Relaxed structures from a DFT study of these cases:
- Ta on Co's site in CoSi (P213)
- Ta on Si's site in CoSi (P213)

They can include metastable forms and reference structures, such as a clean host or a free molecule. Learned potentials proposed many of the starting structures, and made any amorphous part.

A periodic cell (Co107Si108Ta, net moment 3.6 μB), relaxed in r2SCAN:
216
Lattice="13.1487 0 0 0 13.1487 0 0 0 13.1487" pbc="T T T"
Ta 0.618 0.618 0.618
Co 5.047 0.638 0.631
Co 9.372 0.636 0.63
Co 0.631 5.047 0.638
Co 5.033 5.032 0.64
Co 9.402 5.024 0.638
Co 0.63 9.372 0.636
Co 5.033 9.394 0.636
Co 9.397 9.394 0.636
Si 5.905 2.89 0.685
Si 10.25 2.886 0.679
Si 1.583 3.008 0.709
Si 1.513 7.255 0.686
Si 5.897 7.258 0.686
Si 10.27 7.254 0.682
Si 1.552 11.473 0.702
Si 5.897 11.634 0.685
Si 10.243 11.628 0.681
Si 7.255 0.686 1.513
Si 2.892 5.092 1.523
Si 7.264 5.072 1.508
Si 11.638 5.073 1.503
Si 2.897 9.428 1.513
Si 7.259 9.444 1.507
Si 11.629 9.432 1.504
Si 3.008 0.709 1.583
Si 11.473 0.702 1.552
Co 8.124 2.834 1.557
Co 12.524 2.804 1.567
Co 3.787 2.873 1.564
Co 3.754 7.217 1.556
Co 8.129 7.212 1.554
Co 12.509 7.21 1.554
Co 3.774 11.572 1.574
Co 8.115 11.588 1.555
Co 12.505 11.584 1.575
Co 10.329 3.743 2.824
Co 5.948 3.756 2.841
Co 1.557 8.124 2.834
Co 5.939 8.123 2.833
Co 10.315 8.121 2.831
Co 1.567 12.524 2.804
Co 5.939 12.511 2.836
Si 5.092 1.523 2.892
Si 9.428 1.513 2.897
Co 1.564 3.787 2.873
Si 0.685 5.905 2.89
Si 5.077 5.896 2.884
Si 9.452 5.888 2.877
Si 0.679 10.25 2.886
Si 5.081 10.263 2.882
Si 9.443 10.26 2.877
Co 10.276 12.487 2.859
Si 0.709 1.583 3.008
Si 3.714 3.714 3.714
Si 8.084 3.703 3.703
Si 12.456 3.718 3.715
Co 7.218 5.937 3.748
Co 11.593 5.939 3.746
Si 3.703 8.084 3.703
Si 8.082 8.078 3.699
Si 12.46 8.08 3.7
Co 2.824 10.329 3.743
Co 7.212 10.312 3.748
Co 11.593 10.321 3.736
Si 3.715 12.456 3.718
Si 8.069 12.457 3.708
Si 12.456 12.486 3.69
Co 2.873 1.564 3.787
Co 7.217 1.556 3.754
Co 11.572 1.574 3.774
Co 2.841 5.948 3.756
Co 0.638 0.631 5.047
Co 5.032 0.64 5.033
Co 9.394 0.636 5.033
Co 0.64 5.033 5.032
Co 5.03 5.03 5.03
Co 9.405 5.023 5.022
Co 0.638 9.402 5.024
Co 5.022 9.405 5.023
Co 9.405 9.402 5.022
Si 1.523 2.892 5.092
Si 5.896 2.884 5.077
Si 10.263 2.882 5.081
Si 1.508 7.264 5.072
Si 5.893 7.262 5.071
Si 10.27 7.259 5.069
Si 1.503 11.638 5.073
Si 5.891 11.639 5.074
Si 10.267 11.636 5.074
Si 2.89 0.685 5.905
Si 7.258 0.686 5.897
Si 11.634 0.685 5.897
Co 3.756 2.841 5.948
Co 8.123 2.833 5.939
Co 12.511 2.836 5.939
Si 2.884 5.077 5.896
Si 7.262 5.071 5.893
Si 11.639 5.074 5.891
Co 3.748 7.218 5.937
Co 8.127 7.214 5.935
Co 12.508 7.215 5.933
Si 7.26 9.448 5.89
Si 2.877 9.452 5.888
Si 11.64 9.45 5.884
Co 3.746 11.593 5.939
Co 8.121 11.592 5.94
Co 12.507 11.596 5.93
Co 5.937 3.748 7.218
Co 10.312 3.748 7.212
Co 1.556 3.754 7.217
Co 1.554 8.129 7.212
Co 5.935 8.127 7.214
Co 10.315 8.127 7.209
Co 1.554 12.509 7.21
Co 5.933 12.508 7.215
Co 10.309 12.506 7.21
Si 0.686 1.513 7.255
Si 5.072 1.508 7.264
Si 9.444 1.507 7.259
Si 0.686 5.897 7.258
Si 5.071 5.893 7.262
Si 9.448 5.89 7.26
Si 0.682 10.27 7.254
Si 5.069 10.27 7.259
Si 9.444 10.266 7.255
Co 2.834 1.557 8.124
Co 7.212 1.554 8.129
Co 11.588 1.555 8.115
Si 3.703 3.703 8.084
Si 8.078 3.699 8.082
Si 12.457 3.708 8.069
Co 2.833 5.939 8.123
Co 7.214 5.935 8.127
Co 11.592 5.94 8.121
Si 3.699 8.082 8.078
Si 8.078 8.078 8.078
Si 12.461 8.078 8.073
Co 2.831 10.315 8.121
Co 7.209 10.315 8.127
Co 11.589 10.31 8.117
Si 3.7 12.46 8.08
Si 8.073 12.461 8.078
Si 12.454 12.457 8.064
Co 0.636 0.63 9.372
Co 5.024 0.638 9.402
Co 9.394 0.636 9.397
Si 1.513 2.897 9.428
Si 10.26 2.877 9.443
Co 0.636 5.033 9.394
Co 5.023 5.022 9.405
Co 9.402 5.022 9.405
Si 1.507 7.259 9.444
Si 5.89 7.26 9.448
Si 10.266 7.255 9.444
Co 0.636 9.397 9.394
Co 5.022 9.405 9.402
Co 9.398 9.398 9.398
Si 1.504 11.629 9.432
Si 10.254 11.632 9.431
Si 5.888 2.877 9.452
Si 5.884 11.64 9.45
Si 11.628 0.681 10.243
Si 2.886 0.679 10.25
Si 7.254 0.682 10.27
Co 3.743 2.824 10.329
Co 8.121 2.831 10.315
Co 12.487 2.859 10.276
Si 2.882 5.081 10.263
Si 7.259 5.069 10.27
Si 11.636 5.074 10.267
Co 3.748 7.212 10.312
Co 8.127 7.209 10.315
Co 12.506 7.21 10.309
Si 2.877 9.443 10.26
Si 7.255 9.444 10.266
Si 11.632 9.431 10.254
Co 3.736 11.593 10.321
Co 8.117 11.589 10.31
Co 12.501 11.567 10.279
Si 0.702 1.552 11.473
Si 5.073 1.503 11.638
Si 9.432 1.504 11.629
Co 5.939 3.746 11.593
Co 10.321 3.736 11.593
Co 1.574 3.774 11.572
Si 0.685 5.897 11.634
Si 5.074 5.891 11.639
Si 9.45 5.884 11.64
Co 1.555 8.115 11.588
Co 5.94 8.121 11.592
Co 10.31 8.117 11.589
Si 0.681 10.243 11.628
Si 5.074 10.267 11.636
Si 9.431 10.254 11.632
Co 1.575 12.505 11.584
Co 5.93 12.507 11.596
Co 10.279 12.501 11.567
Si 12.376 12.376 12.376
Co 2.804 1.567 12.524
Co 7.21 1.554 12.509
Co 11.584 1.575 12.505
Si 3.718 3.715 12.456
Si 8.08 3.7 12.46
Si 12.486 3.69 12.456
Co 2.836 5.939 12.511
Co 7.215 5.933 12.508
Co 11.596 5.93 12.507
Si 3.708 8.069 12.457
Si 8.078 8.073 12.461
Si 12.457 8.064 12.454
Co 2.859 10.276 12.487
Co 7.21 10.309 12.506
Co 11.567 10.279 12.501
Si 3.69 12.456 12.486
Si 8.064 12.454 12.457

A periodic cell (Co108Si107Ta), relaxed in r2SCAN:
216
Lattice="13.1487 0 0 0 13.1487 0 0 0 13.1487" pbc="T T T"
Co 0.624 0.624 0.624
Co 5.025 0.632 0.627
Co 9.4 0.636 0.633
Si 1.474 2.859 0.647
Co 0.627 5.025 0.632
Co 9.408 5.024 0.637
Co 0.633 9.4 0.636
Co 5.024 9.405 0.64
Co 9.402 9.405 0.64
Si 5.901 2.871 0.666
Si 10.269 2.875 0.677
Co 5.021 5.014 0.655
Si 1.501 7.259 0.685
Si 5.888 7.26 0.69
Si 10.272 7.262 0.684
Si 1.495 11.628 0.675
Si 5.889 11.64 0.684
Si 10.267 11.64 0.682
Si 2.859 0.647 1.474
Si 7.259 0.685 1.501
Si 11.628 0.675 1.495
Co 3.713 2.781 1.467
Co 8.136 2.826 1.549
Co 12.483 2.816 1.531
Si 2.852 5.06 1.491
Si 7.274 5.076 1.501
Si 11.64 5.067 1.503
Co 12.501 7.218 1.549
Si 2.875 9.451 1.502
Si 7.26 9.454 1.506
Si 11.639 9.451 1.504
Co 3.742 11.586 1.544
Co 12.501 11.59 1.547
Co 3.738 7.217 1.556
Co 8.131 7.218 1.557
Co 8.124 11.596 1.554
Co 1.467 3.713 2.781
Co 5.987 3.73 2.824
Co 10.319 3.745 2.828
Co 1.549 8.136 2.826
Co 5.94 8.134 2.836
Co 10.319 8.13 2.831
Co 1.531 12.483 2.816
Co 5.932 12.512 2.83
Co 10.313 12.507 2.829
Si 0.647 1.474 2.859
Si 5.06 1.491 2.852
Si 9.451 1.502 2.875
Si 0.666 5.901 2.871
Si 5.106 5.919 2.884
Si 9.459 5.893 2.877
Si 0.677 10.269 2.875
Si 5.07 10.278 2.875
Si 9.449 10.274 2.877
Co 2.781 1.467 3.713
Co 11.586 1.544 3.742
Co 7.217 1.556 3.738
Ta 3.726 3.726 3.726
Si 8.111 3.697 3.702
Si 12.451 3.693 3.693
Co 11.598 5.938 3.746
Co 2.824 5.987 3.73
Si 3.702 8.111 3.697
Si 8.091 8.091 3.7
Si 12.462 8.084 3.697
Co 2.828 10.319 3.745
Co 7.211 10.323 3.746
Co 11.591 10.316 3.745
Si 3.693 12.451 3.693
Si 8.078 12.468 3.696
Si 12.454 12.456 3.696
Co 7.237 5.947 3.755
Co 0.632 0.627 5.025
Co 9.405 0.64 5.024
Co 5.014 0.655 5.021
Co 0.655 5.021 5.014
Co 9.419 5.026 5.027
Co 0.637 9.408 5.024
Co 5.027 9.419 5.026
Co 9.408 9.411 5.024
Si 1.491 2.852 5.06
Si 5.919 2.884 5.106
Si 10.278 2.875 5.07
Co 5.127 5.127 5.127
Si 1.501 7.274 5.076
Si 5.924 7.307 5.083
Si 10.281 7.267 5.071
Si 1.503 11.64 5.067
Si 10.27 11.645 5.069
Si 5.888 11.655 5.067
Si 2.871 0.666 5.901
Si 7.26 0.69 5.888
Si 11.64 0.684 5.889
Co 8.134 2.836 5.94
Co 12.512 2.83 5.932
Si 2.884 5.106 5.919
Si 7.307 5.083 5.924
Si 11.655 5.067 5.888
Co 3.755 7.237 5.947
Co 8.148 7.233 5.945
Co 12.515 7.214 5.938
Si 2.877 9.459 5.893
Si 7.267 9.464 5.896
Si 11.644 9.454 5.891
Co 3.746 11.598 5.938
Co 8.127 11.604 5.935
Co 12.508 11.596 5.936
Co 3.73 2.824 5.987
Co 1.556 3.738 7.217
Co 10.323 3.746 7.211
Co 5.947 3.755 7.237
Co 1.557 8.131 7.218
Co 5.945 8.148 7.233
Co 10.326 8.133 7.217
Co 1.549 12.501 7.218
Co 5.938 12.515 7.214
Co 10.318 12.511 7.214
Si 0.685 1.501 7.259
Si 5.076 1.501 7.274
Si 9.454 1.506 7.26
Si 0.69 5.888 7.26
Si 5.083 5.924 7.307
Si 9.464 5.896 7.267
Si 0.684 10.272 7.262
Si 5.071 10.281 7.267
Si 9.453 10.276 7.262
Co 2.826 1.549 8.136
Co 7.218 1.557 8.131
Co 11.596 1.554 8.124
Si 3.697 3.702 8.111
Si 8.091 3.7 8.091
Si 12.468 3.696 8.078
Co 2.836 5.94 8.134
Co 7.233 5.945 8.148
Co 11.604 5.935 8.127
Si 3.7 8.091 8.091
Si 8.089 8.089 8.089
Si 12.466 8.081 8.082
Co 2.831 10.319 8.13
Co 7.217 10.326 8.133
Co 11.597 10.318 8.128
Si 3.697 12.462 8.084
Si 8.082 12.466 8.081
Si 12.461 12.461 8.079
Co 0.636 0.633 9.4
Co 5.024 0.637 9.408
Co 9.405 0.64 9.402
Si 10.274 2.877 9.449
Co 0.64 5.024 9.405
Co 5.026 5.027 9.419
Co 9.411 5.024 9.408
Co 0.64 9.402 9.405
Co 5.024 9.408 9.411
Co 9.407 9.407 9.407
Si 1.502 2.875 9.451
Si 5.893 2.877 9.459
Si 1.506 7.26 9.454
Si 5.896 7.267 9.464
Si 10.276 7.262 9.453
Si 1.504 11.639 9.451
Si 5.891 11.644 9.454
Si 10.271 11.643 9.45
Si 2.875 0.677 10.269
Si 7.262 0.684 10.272
Si 11.64 0.682 10.267
Co 3.745 2.828 10.319
Co 8.13 2.831 10.319
Co 12.507 2.829 10.313
Si 2.875 5.07 10.278
Si 7.267 5.071 10.281
Si 11.645 5.069 10.27
Co 3.746 7.211 10.323
Co 8.133 7.217 10.326
Co 12.511 7.214 10.318
Si 2.877 9.449 10.274
Si 7.262 9.453 10.276
Si 11.643 9.45 10.271
Co 3.745 11.591 10.316
Co 8.128 11.597 10.318
Co 12.508 11.593 10.315
Si 0.675 1.495 11.628
Si 5.067 1.503 11.64
Si 9.451 1.504 11.639
Co 1.544 3.742 11.586
Co 5.938 3.746 11.598
Co 10.316 3.745 11.591
Si 0.684 5.889 11.64
Si 9.454 5.891 11.644
Co 1.554 8.124 11.596
Co 5.935 8.127 11.604
Co 10.318 8.128 11.597
Si 0.682 10.267 11.64
Si 5.069 10.27 11.645
Si 9.45 10.271 11.643
Co 1.547 12.501 11.59
Co 5.936 12.508 11.596
Co 10.315 12.508 11.593
Si 5.067 5.888 11.655
Co 2.816 1.531 12.483
Co 7.218 1.549 12.501
Co 11.59 1.547 12.501
Si 3.693 3.693 12.451
Si 8.084 3.697 12.462
Si 12.456 3.696 12.454
Co 2.83 5.932 12.512
Co 7.214 5.938 12.515
Co 11.596 5.936 12.508
Si 3.696 8.078 12.468
Si 8.081 8.082 12.466
Si 12.461 8.079 12.461
Co 2.829 10.313 12.507
Co 7.214 10.318 12.511
Co 11.593 10.315 12.508
Si 3.696 12.454 12.456
Si 8.079 12.461 12.461
Si 12.455 12.455 12.455
